Relaxed surfaces of CaCd2Sb2 (P-3m1)

Miller indices refer to the conventional cell with roughly a = 4.7 Å, c = 7.6 Å. A slab's termination, or an adsorbate's site, needn't be the most stable one. Unless it was free, the lattice is the bulk crystal's, which may come from another functional.

A (10-11) slab (4 Ca, 8 Cd and 8 Sb atoms), relaxed in r2SCAN+rVV10:
20
Lattice="4.6557 0 0 2.3278 8.5748 0 0 0 27.8021" pbc="T T F"
Sb 4.656 0.241 8.08
Cd 2.328 1.791 8.067
Sb 2.328 4.502 8.706
Ca 4.656 6.698 8.705
Cd 4.656 3.163 9.733
Cd 2.328 8.568 10.956
Sb 4.656 7.032 11.801
Ca 2.328 4.793 12.053
Sb 4.656 2.569 12.503
Cd 2.328 1.055 13.164
Cd 4.656 6.616 14.638
Sb 2.328 5.102 15.299
Ca 4.656 2.877 15.749
Sb 2.328 0.638 16.001
Cd 2.328 7.677 16.846
Cd 2.328 4.507 18.069
Ca 2.328 0.973 19.097
Sb 4.656 3.168 19.096
Cd 4.656 5.879 19.735
Sb 2.328 7.43 19.722

A (0001) slab (2 Ca, 4 Cd and 4 Sb atoms), relaxed in r2SCAN+rVV10:
10
Lattice="4.6557 0 0 -2.3278 4.0319 0 0 0 28.1971" pbc="T T F"
Cd 2.328 1.344 7.819
Sb 0 2.688 8.399
Ca 0 0 10.32
Sb 2.328 1.344 12.106
Cd 0 2.688 13.119
Cd 2.328 1.344 15.078
Sb 0 2.688 16.091
Ca 0 0 17.877
Sb 2.328 1.344 19.799
Cd 0 2.688 20.379

A (10-12) slab (6 Ca, 12 Cd and 12 Sb atoms), relaxed in r2SCAN+rVV10:
30
Lattice="4.6557 0 0 0 11.0587 0 0 0 29.5882" pbc="T T F"
Sb 2.328 2.976 7.3
Cd 0 1.636 7.91
Ca 0 5.041 7.984
Sb 2.328 7.344 8.079
Cd 0 8.821 8.494
Sb 0 0.001 10.245
Ca 2.328 2.334 10.526
Cd 2.328 9.396 10.503
Cd 2.328 6.173 10.743
Sb 0 4.507 11.099
Sb 2.328 8.128 13.041
Cd 0 6.466 13.285
Ca 0 10.351 13.424
Sb 2.328 1.518 13.714
Cd 0 3.197 13.655
Cd 2.328 3.519 15.933
Sb 0 5.199 15.874
Ca 2.328 7.423 16.164
Cd 2.328 0.25 16.303
Sb 0 9.647 16.547
Sb 2.328 2.21 18.489
Cd 0 0.544 18.845
Ca 0 4.382 19.062
Cd 0 8.379 19.086
Sb 2.328 6.715 19.343
Cd 2.328 8.954 21.094
Sb 0 10.431 21.509
Ca 2.328 1.675 21.604
Cd 2.328 5.08 21.679
Sb 0 3.74 22.288

A (10-13) slab (6 Ca, 12 Cd and 12 Sb atoms), relaxed in r2SCAN+rVV10:
30
Lattice="4.6557 0 0 2.3278 14.268 0 0 0 27.6166" pbc="T T F"
Sb 2.328 1.987 7.452
Cd 4.656 0.522 7.753
Ca 4.656 3.85 8.485
Sb 2.328 6.126 9.086
Sb 2.328 12.669 9.595
Cd 4.656 7.471 9.8
Cd 4.656 11.267 9.917
Ca 2.328 0.661 10.444
Sb 4.656 2.727 11.425
Cd 2.328 4.416 11.441
Cd 2.328 7.609 11.879
Sb 4.656 9.323 11.975
Ca 2.328 11.551 12.662
Sb 4.656 13.584 13.485
Cd 4.656 0.97 13.685
Cd 4.656 4.236 13.932
Sb 2.328 5.89 14.132
Ca 4.656 7.923 14.954
Sb 2.328 10.15 15.641
Cd 4.656 11.865 15.738
Cd 2.328 0.789 16.175
Sb 4.656 2.478 16.192
Ca 2.328 4.544 17.173
Cd 2.328 8.206 17.699
Cd 2.328 12.002 17.817
Sb 4.656 6.804 18.021
Sb 4.656 13.347 18.531
Ca 4.656 1.355 19.132
Cd 4.656 4.684 19.863
Sb 2.328 3.219 20.165
